Relaxed structures from a DFT study of Fe on In's site in InAl7N8 (Cm)

They can include metastable forms and reference structures, such as a clean host or a free molecule. Learned potentials proposed many of the starting structures, and made any amorphous part.

A periodic cell (Al56FeIn7N64, charge +1, atomic moments summing to 3.7 μB), relaxed in r2SCAN:
128
Lattice="-10.1702 -6.3149 -0.003 10.1702 -6.3149 0.003 0.0301 -6.3149 10.9582" pbc="T T T"
Fe -0.012 -12.62 0.004
In -5.075 -9.46 0.009
N -2.946 -9.496 0.02
Al -0.003 -9.489 0.018
N 1.928 -9.458 0.019
Al -5.115 -6.312 0.03
N -3.165 -6.321 0.026
In 0.002 -6.313 0.004
N 2.114 -6.308 0.005
Al 5.043 -6.311 0.035
N 6.994 -6.317 0.031
In -5.085 -3.163 0.004
N 1.91 -3.151 0.018
N -2.962 -3.149 0.011
Al -0.031 -3.134 0.009
Al -7.694 -7.895 0.947
Al 7.619 -7.875 0.949
N -0.634 -1.543 0.926
Al -2.536 -11.089 0.952
N -0.581 -11.085 0.956
Al 2.493 -11.026 0.957
N -0.652 -8.032 1.01
Al -2.53 -7.904 0.957
Al 2.545 -7.881 0.958
N -5.808 -7.761 0.992
N 4.423 -7.781 1.016
N -5.796 -4.861 0.999
N 4.419 -4.84 1.014
Al -2.539 -4.732 0.955
Al 2.539 -4.731 0.956
N -0.66 -4.597 1.007
Al -0.017 -14.19 2.746
Al 5.059 -11.072 2.749
Al -5.115 -7.869 2.742
Al -0.007 -4.711 2.75
N -3.167 -11.074 2.753
Al -0.001 -11.054 2.767
N 1.902 -11.029 2.767
N -8.281 -7.904 2.754
N -3.192 -7.878 2.751
Al -0.003 -7.914 2.755
N 1.908 -7.908 2.764
Al 5.077 -7.873 2.757
N 7 -7.874 2.758
N -3.19 -4.755 2.754
Al 5.076 -4.754 2.754
N 1.904 -4.716 2.762
N -0.711 -9.483 3.504
N -5.804 -6.314 3.519
N 4.378 -6.312 3.522
N -0.712 -3.138 3.496
Al -7.585 -9.471 3.647
Al -2.603 -9.473 3.647
Al 7.565 -9.474 3.649
Al -2.502 -6.316 3.649
Al -2.497 -12.631 3.661
N -0.578 -12.627 3.672
Al 2.483 -12.627 3.658
N -5.66 -9.468 3.653
Al 2.592 -9.466 3.657
N 4.514 -9.472 3.661
N -0.576 -6.312 3.662
Al 2.489 -6.312 3.652
N -2.955 -12.636 5.488
Al -0.009 -12.634 5.522
N 1.943 -12.63 5.506
N -8.045 -9.47 5.476
Al -5.091 -9.469 5.509
N -3.135 -9.473 5.504
In 0.015 -9.472 5.473
N 2.129 -9.475 5.485
Al 5.084 -9.479 5.516
N 7.04 -9.481 5.51
In -5.062 -6.317 5.47
N -2.947 -6.319 5.484
Al 0 -6.319 5.521
N 1.948 -6.316 5.505
In 5.104 -6.317 5.479
In 0.01 -3.169 5.47
Al -2.523 -14.211 6.439
Al 2.566 -14.21 6.432
Al -2.524 -11.058 6.436
Al 2.57 -11.051 6.435
Al 7.657 -11.063 6.443
Al -7.604 -11.045 6.421
Al -2.515 -7.893 6.436
Al 2.569 -7.9 6.428
N -0.643 -14.106 6.494
N -0.644 -11.164 6.493
N -5.727 -10.936 6.488
N 4.453 -10.941 6.5
N -5.723 -8.007 6.493
N 4.446 -8.012 6.495
N -0.634 -7.775 6.521
N -0.632 -4.867 6.53
Al 0.011 -14.194 8.235
N 1.924 -14.189 8.239
Al 5.1 -14.222 8.238
N -8.236 -11.057 8.233
Al 0.008 -11.078 8.234
N 1.924 -11.071 8.241
Al -5.09 -11.035 8.235
N -3.173 -11.04 8.246
Al 5.106 -11.044 8.242
N 1.934 -7.887 8.24
Al 5.082 -7.915 8.241
Al 0.039 -17.376 8.269
N -3.17 -14.235 8.251
N 7.04 -11.057 8.26
N -3.141 -7.905 8.251
Al 0.034 -7.908 8.257
N -0.694 -12.637 9.005
N -5.768 -9.468 9.002
N 4.405 -9.483 9.011
Al -2.47 -15.793 9.136
N -0.552 -15.794 9.149
Al 2.516 -15.774 9.126
Al -7.602 -12.625 9.107
Al -2.581 -12.636 9.129
Al 2.608 -12.63 9.13
N 4.53 -12.632 9.145
Al -2.48 -9.482 9.13
N -0.562 -9.484 9.139
Al 2.515 -9.484 9.129
N -5.68 -12.632 9.156
Al 7.6 -12.646 9.172
N -0.59 -6.348 9.168
N -8.244 -12.587 10.934

A periodic cell (Al56FeIn7N64, charge +3, atomic moments summing to 1.8 μB), relaxed in r2SCAN:
128
Lattice="-10.1702 -6.3149 -0.003 10.1702 -6.3149 0.003 0.0301 -6.3149 10.9582" pbc="T T T"
In -5.084 -9.459 0
N -2.942 -9.497 0.012
N 1.915 -9.471 0.014
N -8.396 -6.313 0.008
Al -5.107 -6.315 0.024
N -3.162 -6.315 0.023
N 2.114 -6.315 0.001
Al 5 -6.315 0.028
N 6.958 -6.315 0.022
Fe 10.15 -6.315 0.007
In -5.084 -3.171 -0.001
N 1.915 -3.158 0.014
N -2.942 -3.134 0.013
N -0.577 -11.18 0.869
Al -2.617 -11.092 0.934
Al 7.553 -7.853 0.937
N -0.579 -1.45 0.869
Al 2.492 -10.998 0.981
N -0.654 -8.05 0.999
Al -7.679 -7.946 0.978
Al -2.536 -7.901 0.954
Al 2.543 -7.883 0.96
N -5.816 -7.757 0.987
N 4.42 -7.793 1.01
N -5.816 -4.873 0.985
N 4.42 -4.837 1.01
Al -2.536 -4.73 0.955
Al 2.542 -4.746 0.96
N -0.654 -4.581 0.999
N -3.165 -11.077 2.74
Al 5.053 -11.074 2.746
Al -5.117 -7.871 2.744
N -3.197 -7.878 2.742
Al -0.004 -7.913 2.746
N 7.005 -7.868 2.744
N -3.198 -4.752 2.742
Al -0.004 -4.717 2.746
Al 0.011 -14.184 2.794
Al 0.012 -11.075 2.794
N 1.892 -11.035 2.765
N -8.279 -7.91 2.762
N 1.902 -7.912 2.759
Al 5.065 -7.875 2.755
Al 5.065 -4.754 2.754
N 1.902 -4.718 2.759
N -0.719 -9.499 3.468
N -5.804 -6.315 3.514
N 4.377 -6.315 3.518
N -0.72 -3.13 3.468
Al -2.618 -9.47 3.637
Al 7.552 -9.475 3.64
Al -2.512 -6.315 3.641
Al -2.509 -12.629 3.662
N -0.587 -12.629 3.663
Al 2.495 -12.63 3.666
Al -7.58 -9.486 3.657
N -5.661 -9.471 3.653
Al 2.591 -9.458 3.66
N 4.51 -9.474 3.655
N -0.583 -6.315 3.656
Al 2.486 -6.315 3.65
N -2.963 -12.63 5.482
Al -0.013 -12.629 5.528
N 1.933 -12.63 5.5
N -8.063 -9.472 5.477
Al -5.094 -9.47 5.509
N -3.135 -9.467 5.496
In -0.004 -9.463 5.465
N 2.108 -9.473 5.479
Al 5.076 -9.475 5.512
N 7.035 -9.477 5.499
In -5.069 -6.315 5.468
N -2.954 -6.315 5.475
Al -0.005 -6.315 5.517
N 1.937 -6.315 5.503
In 5.095 -6.315 5.478
In -0.004 -3.166 5.465
Al -2.536 -14.206 6.43
Al 2.559 -14.209 6.428
Al -2.536 -11.053 6.43
Al 7.637 -11.06 6.431
Al -7.608 -11.046 6.41
Al 2.559 -11.05 6.428
Al -2.532 -7.884 6.428
Al 2.562 -7.899 6.413
N -0.655 -14.103 6.484
N -0.655 -11.156 6.484
N -5.736 -10.935 6.49
N 4.441 -10.937 6.49
N -5.73 -8.008 6.487
N 4.434 -8.009 6.493
N -0.646 -7.758 6.54
N -0.647 -4.871 6.54
N -3.179 -14.223 8.245
Al 0.008 -14.177 8.219
N 1.919 -14.192 8.238
Al 5.088 -14.222 8.229
N -8.247 -11.058 8.239
Al 0.008 -11.083 8.219
N 1.919 -11.067 8.238
Al -5.094 -11.031 8.231
N -3.179 -11.036 8.246
Al 5.088 -11.037 8.229
N 1.923 -7.886 8.242
Al 5.076 -7.914 8.234
Al 0.044 -17.321 8.251
N 7.03 -11.047 8.254
N -3.139 -7.898 8.251
Al 0.043 -7.938 8.25
N -0.697 -12.63 9.001
N -5.766 -9.466 9.004
N 4.404 -9.479 9.007
Al -2.489 -15.779 9.122
N -0.567 -15.778 9.134
Al 2.524 -15.769 9.12
Al -7.607 -12.63 9.064
Al -2.583 -12.63 9.124
Al 2.602 -12.63 9.121
N 4.526 -12.63 9.134
Al -2.488 -9.481 9.122
N -0.567 -9.481 9.134
Al 2.524 -9.49 9.12
N -5.706 -12.63 9.164
Al 7.506 -12.629 9.168
N -0.586 -6.314 9.283
Al 0.034 -15.77 10.926
Al 0.033 -9.49 10.926
In 0.032 -12.631 10.954

A periodic cell (Al56FeIn7N64, atomic moments summing to 4.5 μB), relaxed in r2SCAN:
128
Lattice="-10.1702 -6.3149 -0.003 10.1702 -6.3149 0.003 0.0301 -6.3149 10.9582" pbc="T T T"
Fe -0.001 -12.629 0.006
In -5.079 -9.467 0.004
N -2.958 -9.483 0.01
Al -0.021 -9.504 0.023
N 1.925 -9.471 0.023
N -8.2 -6.315 0.004
Al -5.112 -6.315 0.032
N -3.156 -6.315 0.029
In 0 -6.315 0.002
N 2.112 -6.315 0.006
Al 5.05 -6.315 0.035
N 6.991 -6.315 0.027
In -5.078 -3.163 0.004
N 1.925 -3.159 0.023
N -2.958 -3.147 0.01
Al -0.02 -3.125 0.024
Al -2.517 -11.076 0.938
Al 2.503 -11.063 0.946
Al -7.666 -7.881 0.943
Al 7.653 -7.868 0.941
N -0.616 -11.045 0.952
N -0.655 -8.028 1.008
Al -2.533 -7.902 0.954
Al 2.543 -7.894 0.954
N -5.775 -7.771 1.003
N 4.421 -7.783 1.015
N -5.775 -4.859 1.003
N 4.421 -4.847 1.015
Al -2.532 -4.728 0.954
Al 2.543 -4.736 0.954
N -0.654 -4.602 1.008
N -0.616 -1.584 0.951
N -3.167 -11.072 2.749
Al -0.007 -11.057 2.732
Al 5.064 -11.071 2.749
Al -5.106 -7.873 2.746
Al 10.163 -7.887 2.735
N 1.904 -11.033 2.764
N -8.266 -7.911 2.761
N -3.185 -7.876 2.756
Al -0.007 -7.917 2.752
N 1.906 -7.911 2.764
Al 5.082 -7.875 2.752
N 7.003 -7.872 2.753
N -3.185 -4.753 2.756
Al 5.081 -4.754 2.752
Al -0.006 -4.713 2.752
N 1.907 -4.718 2.764
N -0.708 -9.486 3.504
N -5.798 -6.315 3.522
N 4.382 -6.315 3.522
N -0.708 -3.143 3.505
Al -7.58 -9.471 3.65
Al -2.599 -9.475 3.643
Al 7.571 -9.469 3.646
Al -2.498 -6.315 3.648
Al -2.49 -12.629 3.653
N -0.573 -12.63 3.667
Al 2.483 -12.63 3.653
N -5.656 -9.472 3.66
Al 2.591 -9.473 3.652
N 4.515 -9.472 3.663
N -0.574 -6.314 3.662
Al 2.491 -6.315 3.65
N -2.954 -12.629 5.484
Al -0.009 -12.629 5.515
N 1.945 -12.63 5.506
N -8.042 -9.472 5.481
Al -5.092 -9.473 5.513
N -3.136 -9.468 5.501
In 0.014 -9.468 5.473
N 2.128 -9.472 5.484
Al 5.079 -9.471 5.516
N 7.034 -9.476 5.504
In -5.063 -6.315 5.474
N -2.95 -6.315 5.482
Al -0.006 -6.314 5.522
N 1.945 -6.315 5.503
In 5.104 -6.315 5.479
In 0.014 -3.162 5.474
Al -2.525 -14.208 6.433
Al 2.563 -14.21 6.435
Al -2.525 -11.051 6.434
Al 7.652 -11.056 6.442
Al -7.61 -11.048 6.433
Al 2.563 -11.049 6.435
Al -2.518 -7.888 6.439
Al 2.56 -7.896 6.436
N -0.646 -14.097 6.492
N -0.646 -11.162 6.493
N -5.73 -10.937 6.493
N 4.445 -10.937 6.496
N -5.725 -8.007 6.493
N 4.439 -8.007 6.496
N -0.638 -7.773 6.516
N -0.639 -4.856 6.516
N -3.168 -14.224 8.244
Al 0.007 -14.191 8.235
N 1.923 -14.191 8.243
Al 5.099 -14.222 8.24
N -8.246 -11.064 8.24
Al 0.007 -11.068 8.235
N 1.922 -11.068 8.242
Al -5.088 -11.035 8.238
N -3.168 -11.035 8.245
Al 5.099 -11.037 8.24
N -3.149 -7.902 8.249
N 1.925 -7.88 8.243
Al 5.082 -7.909 8.241
Al 10.183 -11.076 8.274
N 7.021 -11.042 8.252
Al 0.013 -7.868 8.271
N -0.695 -12.63 9.003
N -5.773 -9.468 9.005
N 4.397 -9.476 9.008
Al -2.476 -15.787 9.132
N -0.559 -15.783 9.141
Al 2.507 -15.785 9.132
Al -7.604 -12.629 9.145
Al -2.582 -12.63 9.132
Al 2.605 -12.629 9.132
N 4.525 -12.629 9.142
Al -2.476 -9.472 9.132
N -0.559 -9.475 9.141
Al 2.507 -9.475 9.132
N -0.643 -6.315 9.131
N -5.669 -12.629 9.152
Al 7.616 -12.63 9.162

A periodic cell (Al56FeIn7N64, charge +2, atomic moments summing to 2.8 μB), relaxed in r2SCAN:
128
Lattice="-10.1702 -6.3149 -0.003 10.1702 -6.3149 0.003 0.0301 -6.3149 10.9582" pbc="T T T"
In -5.08 -9.46 0.005
N -2.944 -9.498 0.016
N 1.916 -9.473 0.016
Al -5.114 -6.316 0.028
N -3.163 -6.315 0.024
In 0.002 -6.315 0.004
N 2.115 -6.315 0.003
Al 5.027 -6.314 0.029
N 6.985 -6.313 0.021
In -5.082 -3.17 0.004
N 1.916 -3.156 0.015
N -2.944 -3.131 0.017
N -0.591 -11.156 0.945
Al -2.58 -11.09 0.95
Al 7.586 -7.851 0.95
N -0.592 -1.467 0.93
Al 2.478 -11.02 0.971
N -0.654 -8.047 1.003
Al -7.689 -7.924 0.966
Al -2.534 -7.903 0.955
Al 2.542 -7.887 0.957
N -5.814 -7.761 0.991
N 4.422 -7.788 1.012
N -5.816 -4.869 0.989
N 4.422 -4.841 1.012
Al -2.534 -4.726 0.955
Al 2.543 -4.742 0.957
N -0.653 -4.58 1
Al 5.055 -11.075 2.746
Al -5.115 -7.87 2.744
N -3.194 -7.879 2.747
Al -0.003 -7.918 2.75
N -3.194 -4.75 2.745
Al -0.003 -4.71 2.747
Al 0 -14.182 2.785
N -3.17 -11.075 2.752
Al -0.001 -11.068 2.79
N 1.893 -11.035 2.768
N -8.278 -7.907 2.762
N 1.906 -7.912 2.76
Al 5.07 -7.873 2.756
N 7.001 -7.867 2.753
Al 5.07 -4.756 2.756
N 1.905 -4.716 2.759
N -0.716 -9.492 3.49
N -5.805 -6.315 3.517
N 4.375 -6.315 3.52
N -0.717 -3.132 3.483
Al -2.611 -9.472 3.645
Al 7.558 -9.471 3.645
Al -2.508 -6.314 3.643
N -0.58 -6.313 3.648
Al 2.486 -6.314 3.649
Al -2.505 -12.628 3.669
N -0.585 -12.628 3.682
Al 2.488 -12.629 3.666
Al -7.581 -9.479 3.654
N -5.661 -9.47 3.652
Al 2.589 -9.464 3.658
N 4.51 -9.474 3.654
N -2.962 -12.63 5.49
Al -0.011 -12.63 5.533
N 1.939 -12.63 5.508
N -8.05 -9.469 5.478
Al -5.091 -9.468 5.508
N -3.136 -9.47 5.503
In 0.009 -9.469 5.468
N 2.122 -9.477 5.481
Al 5.08 -9.477 5.511
N 7.036 -9.475 5.504
In -5.063 -6.316 5.469
N -2.949 -6.315 5.478
Al -0.002 -6.316 5.509
N 1.945 -6.315 5.5
In 5.099 -6.315 5.478
In 0.007 -3.162 5.465
Al -2.528 -14.207 6.437
Al 2.567 -14.209 6.433
Al -2.529 -11.054 6.438
Al 2.568 -11.051 6.433
Al 7.652 -11.058 6.432
Al -7.605 -11.046 6.414
Al -2.518 -7.888 6.429
Al 2.567 -7.9 6.416
N -0.648 -14.104 6.494
N -0.648 -11.157 6.494
N -5.73 -10.934 6.488
N 4.45 -10.939 6.495
N -5.722 -8.007 6.492
N 4.441 -8.012 6.491
N -0.637 -7.768 6.515
N -0.636 -4.864 6.518
Al 0.041 -17.356 8.245
Al 0.009 -14.189 8.232
N 1.921 -14.192 8.241
Al 5.099 -14.219 8.235
N -8.239 -11.057 8.231
Al 0.009 -11.075 8.231
N 1.922 -11.071 8.24
Al -5.095 -11.034 8.234
Al 5.101 -11.042 8.235
Al 0.041 -7.909 8.24
N 1.932 -7.892 8.232
Al 5.076 -7.913 8.237
N -3.176 -14.229 8.251
N 7.037 -11.05 8.253
N -3.177 -11.032 8.251
N -3.135 -7.896 8.25
N -0.693 -12.632 9.007
N -5.764 -9.465 9.005
N 4.407 -9.482 9.008
Al -2.477 -15.788 9.128
N -0.558 -15.794 9.141
Al 2.52 -15.774 9.122
Al -7.614 -12.632 9.078
Al -2.581 -12.631 9.124
Al 2.607 -12.631 9.125
N 4.529 -12.63 9.141
Al -2.478 -9.474 9.127
N -0.559 -9.47 9.137
Al 2.521 -9.488 9.121
N -5.698 -12.631 9.163
Al 7.579 -12.631 9.162
N -0.569 -6.325 9.187
N -8.321 -12.629 10.936
Al 0.025 -9.46 10.945
Al 0.024 -15.8 10.951
Fe 10.169 -12.624 10.954

A periodic cell (Al28FeIn3N32, charge +3, net moment 2 μB), relaxed in HSE06:
64
Lattice="-5.0701 6.3149 5.4776 5.0701 6.3149 -5.4776 -5.1002 6.3149 -5.4806" pbc="T T T"
Al 0.008 11.091 -8.162
N -0.709 9.52 -7.474
Al -2.597 9.5 -7.327
Al -2.52 12.63 -7.299
N -0.591 12.63 -7.263
Al -2.597 15.76 -7.327
Fe -5.094 6.314 -5.466
N -3.318 6.315 -5.464
Al -0.086 6.315 -5.463
N 1.85 6.315 -5.454
N 2.116 9.438 -5.46
Al -5.064 9.494 -5.517
N -3.152 9.494 -5.467
In -0.019 9.487 -5.484
In -5.089 12.63 -5.474
N -2.981 12.63 -5.473
Al -5.064 15.765 -5.518
N -3.152 15.766 -5.467
N -5.652 7.76 -4.624
N -5.652 17.498 -4.623
N -0.743 7.778 -4.507
Al 2.47 7.849 -4.548
Al -2.606 7.959 -4.495
N -5.736 10.887 -4.478
Al -2.541 11.077 -4.509
Al -2.541 14.183 -4.509
N -5.736 14.372 -4.478
N -0.654 11.176 -4.399
Al -0.032 4.775 -2.755
Al -0.032 7.855 -2.755
N -3.183 4.716 -2.701
N 1.911 4.765 -2.747
Al -5.062 7.854 -2.685
N -3.183 7.914 -2.702
N 1.911 7.864 -2.747
Al -5.103 11.018 -2.727
Al 0.036 11.002 -2.691
N -3.166 11.055 -2.692
Al -5.103 14.241 -2.727
N -3.166 14.204 -2.692
N -0.702 6.315 -1.955
N -5.779 9.424 -1.997
Al -7.63 12.63 -1.898
Al -2.497 3.148 -1.817
N -0.576 3.178 -1.827
Al -2.581 6.315 -1.813
Al -2.498 9.482 -1.818
N -0.576 9.451 -1.827
N -5.722 12.63 -1.822
Al -2.674 12.63 -1.778
N -0.594 12.63 -1.643
N -3.125 6.315 0.04
In -5.089 9.458 -0.007
N -2.954 9.507 0.018
Al -5.076 6.315 0.081
Al -2.522 4.715 0.947
Al -2.521 7.915 0.947
Al -2.6 11.096 0.929
Al -7.676 10.986 0.983
N -5.813 11.166 0.971
N -5.724 7.768 1.078
N -3.154 4.737 2.766
Al -5.034 7.943 2.787
N -3.154 7.894 2.766

A periodic cell (Al28FeIn3N32, charge +2, net moment 3 μB), relaxed in HSE06:
64
Lattice="-5.0701 6.3149 5.4776 5.0701 6.3149 -5.4776 -5.1002 6.3149 -5.4806" pbc="T T T"
Al -0.013 11.085 -8.164
N -0.724 9.512 -7.46
Al -2.615 9.495 -7.32
Al -2.526 12.634 -7.296
N -0.6 12.635 -7.258
Al -2.615 15.775 -7.32
N -3.275 6.319 -5.467
Al -0.073 6.319 -5.46
N 1.87 6.32 -5.462
Fe 5.05 6.319 -5.48
N 2.116 9.44 -5.455
N -3.169 9.49 -5.46
In -0.019 9.477 -5.481
In -5.101 12.634 -5.468
N -2.993 12.634 -5.47
N -3.168 15.779 -5.46
Al -0.022 12.634 -5.406
N -5.668 7.792 -4.544
N -0.745 7.777 -4.499
Al -2.618 7.943 -4.495
Al 2.496 7.852 -4.535
N -5.745 10.894 -4.473
Al -2.549 11.073 -4.513
Al -2.549 14.195 -4.513
N -5.745 14.376 -4.475
N -5.668 17.477 -4.544
N -0.663 11.168 -4.431
N -3.191 4.719 -2.691
Al -0.041 4.771 -2.748
N 1.898 4.769 -2.738
Al -5.082 7.87 -2.687
N -3.19 7.919 -2.692
Al -0.041 7.867 -2.748
N 1.898 7.871 -2.737
Al -5.113 11.028 -2.72
N -3.179 11.058 -2.697
Al 0.002 11.051 -2.699
Al -5.113 14.241 -2.721
N -3.179 14.21 -2.697
N -0.71 6.319 -1.95
N -5.794 9.442 -1.982
Al -7.659 12.635 -1.877
Al -2.503 3.148 -1.816
N -0.582 3.17 -1.825
Al -2.592 6.319 -1.809
Al -2.503 9.49 -1.817
N -0.582 9.468 -1.826
N -5.737 12.635 -1.814
Al -2.616 12.634 -1.799
N -0.609 12.635 -1.759
Al 0.012 3.154 -0.017
N -3.135 6.319 0.042
In -5.088 9.477 -0.002
N -2.953 9.514 0.022
Al 0.013 9.485 -0.018
Al -2.574 11.102 0.942
Al -2.531 4.72 0.953
N -5.733 7.786 1.046
Al -2.531 7.919 0.953
Al -7.688 11.01 0.983
N -5.815 11.177 0.979
N -3.171 4.741 2.761
Al -5.068 7.903 2.778
N -3.171 7.899 2.76

A periodic cell (Al28FeIn3N32, charge +1, net moment 4 μB), relaxed in HSE06:
64
Lattice="-5.0701 6.3149 5.4776 5.0701 6.3149 -5.4776 -5.1002 6.3149 -5.4806" pbc="T T T"
Al -0.025 11.071 -8.205
N -0.716 9.5 -7.456
Al -2.61 9.485 -7.322
Al -2.519 12.628 -7.298
N -0.593 12.627 -7.269
Al -2.616 15.778 -7.316
Fe -5.099 6.319 -5.476
Al -0.061 6.317 -5.459
N 1.88 6.308 -5.459
N -3.183 6.361 -5.48
N 2.132 9.441 -5.461
Al -5.076 9.452 -5.486
N -3.15 9.486 -5.461
In 0.002 9.476 -5.485
In -5.092 12.63 -5.475
N -2.984 12.632 -5.469
N -3.167 15.789 -5.457
Al -0.019 12.629 -5.416
N -5.671 7.836 -4.527
N -0.698 7.784 -4.488
Al 2.522 7.846 -4.537
Al -2.579 7.911 -4.523
N -5.736 10.894 -4.477
Al -2.538 11.062 -4.515
Al -2.547 14.202 -4.514
N -5.742 14.359 -4.478
N -5.728 17.426 -4.543
N -0.653 11.162 -4.439
N -3.19 4.718 -2.709
Al -0.029 4.76 -2.744
N 1.901 4.761 -2.733
Al -5.074 7.871 -2.703
N -3.177 7.911 -2.707
Al -0.024 7.87 -2.74
N 1.911 7.868 -2.732
Al -5.105 11.025 -2.721
N -3.18 11.043 -2.705
Al -0.001 11.062 -2.693
Al -5.104 14.232 -2.724
N -3.174 14.209 -2.7
N -0.704 6.313 -1.954
N -5.793 9.44 -1.982
Al -2.495 3.15 -1.827
N -0.573 3.157 -1.825
Al -2.592 6.313 -1.821
Al -2.499 9.476 -1.826
N -0.577 9.466 -1.823
Al -7.637 12.638 -1.838
N -5.708 12.63 -1.824
Al -2.596 12.619 -1.802
N -0.645 12.614 -1.788
N -3.131 6.31 0.034
In -5.086 9.469 -0.003
N -2.966 9.488 0.008
Al -0.006 9.507 0.002
Al -2.55 11.074 0.938
Al -2.522 4.718 0.957
N -5.732 7.779 1.043
Al -2.529 7.908 0.952
Al -7.676 11.057 0.953
N -5.793 11.168 0.985
N -3.164 4.746 2.762
Al -5.067 7.871 2.786
N -3.165 7.889 2.758

A periodic cell (Al28FeIn3N32, net moment 5 μB), relaxed in HSE06:
64
Lattice="-5.0701 6.3149 5.4776 5.0701 6.3149 -5.4776 -5.1002 6.3149 -5.4806" pbc="T T T"
Al -0.03 11.059 -8.225
N -0.721 9.491 -7.449
Al -2.615 9.482 -7.316
Al -2.514 12.63 -7.306
N -0.591 12.63 -7.28
Al -2.616 15.778 -7.315
Fe -5.094 6.315 -5.476
N -3.125 6.314 -5.476
N 1.889 6.315 -5.453
Al -5.11 9.439 -5.454
N -3.16 9.481 -5.459
In -0.006 9.477 -5.481
N 2.11 9.459 -5.467
In -5.089 12.63 -5.481
N -2.978 12.628 -5.472
Al -5.108 15.821 -5.455
N -3.159 15.777 -5.457
Al -0.054 6.313 -5.449
Al -0.026 12.63 -5.424
N -0.703 7.784 -4.483
N -5.709 7.896 -4.533
Al -2.593 7.882 -4.536
Al 2.557 7.87 -4.539
N -5.741 10.92 -4.476
Al -2.543 11.054 -4.517
Al -2.544 14.202 -4.516
N -5.742 14.34 -4.478
N -5.707 17.363 -4.532
N -0.659 11.164 -4.439
N -3.187 4.717 -2.711
Al -0.023 4.756 -2.739
N 1.905 4.761 -2.731
Al -5.1 7.886 -2.749
N -3.187 7.911 -2.711
Al -0.025 7.874 -2.741
N 1.903 7.87 -2.73
Al -5.106 11.031 -2.723
N -3.18 11.045 -2.705
Al -0.012 11.078 -2.683
Al -5.105 14.228 -2.726
N -3.179 14.217 -2.703
N -0.711 6.315 -1.959
N -5.792 9.452 -1.971
Al -2.499 3.159 -1.825
N -0.577 3.164 -1.819
Al -2.604 6.314 -1.826
Al -2.501 9.472 -1.828
N -0.579 9.465 -1.819
Al -7.626 12.628 -1.817
N -5.693 12.631 -1.819
Al -2.583 12.63 -1.801
N -0.669 12.631 -1.824
N -3.14 6.316 0.033
In -5.074 9.469 -0.006
N -2.957 9.487 0.009
Al -7.661 11.061 0.942
Al -2.511 11.075 0.938
Al -2.525 4.726 0.957
N -5.729 7.782 1.038
Al -2.526 7.906 0.957
N -5.771 11.159 0.996
N -3.168 4.746 2.763
Al -5.08 7.867 2.793
N -3.166 7.883 2.764

A periodic cell (Al28FeIn3N32, charge -1, net moment 4 μB), relaxed in HSE06:
64
Lattice="-5.0701 6.3149 5.4776 5.0701 6.3149 -5.4776 -5.1002 6.3149 -5.4806" pbc="T T T"
Al -0.036 11.05 -8.233
N -0.727 9.481 -7.436
Al -2.62 9.476 -7.309
Al -2.513 12.63 -7.307
N -0.595 12.63 -7.285
Al -2.621 15.782 -7.31
N -3.024 6.303 -5.467
N 1.888 6.314 -5.451
N -3.163 9.479 -5.455
In -0.005 9.473 -5.478
N 2.104 9.466 -5.47
In -5.087 12.631 -5.487
N -2.979 12.628 -5.471
N -3.161 15.775 -5.455
Al -0.058 6.314 -5.444
Al -5.121 9.435 -5.442
Al -0.033 12.631 -5.432
Al -5.119 15.825 -5.442
N -0.689 7.789 -4.471
Al -2.59 7.863 -4.54
Al 2.573 7.873 -4.539
N -5.735 7.956 -4.506
N -5.747 10.938 -4.476
Al -2.543 11.049 -4.518
N -0.661 11.161 -4.452
Al -2.541 14.207 -4.519
N -5.745 14.324 -4.475
N -5.715 17.306 -4.497
Al -5.111 7.893 -2.766
N -3.185 4.716 -2.708
Al -0.017 4.753 -2.734
N 1.906 4.758 -2.723
N -3.189 7.911 -2.711
Al -0.022 7.88 -2.734
N 1.9 7.871 -2.721
Al -5.108 11.033 -2.725
N -3.187 11.036 -2.71
Al -0.026 11.098 -2.682
Al -5.108 14.227 -2.723
N -3.187 14.224 -2.711
N -0.714 6.316 -1.958
N -5.798 9.463 -1.964
N -0.709 12.641 -1.9
Al -2.5 3.159 -1.825
N -0.579 3.167 -1.819
Al -2.609 6.315 -1.83
Al -2.501 9.47 -1.828
N -0.581 9.469 -1.819
Al -7.627 12.626 -1.798
N -5.684 12.63 -1.824
Al -2.578 12.631 -1.805
N -3.146 6.316 0.03
In -5.069 9.473 -0.008
N -2.959 9.48 0.008
Fe -10.14 12.63 -0.021
Al -7.649 11.067 0.941
Al -2.484 11.074 0.937
Al -2.529 4.728 0.958
N -5.728 7.79 1.02
Al -2.527 7.902 0.959
N -5.753 11.151 1.006
N -3.173 4.748 2.762
Al -5.092 7.858 2.788
N -3.169 7.88 2.764
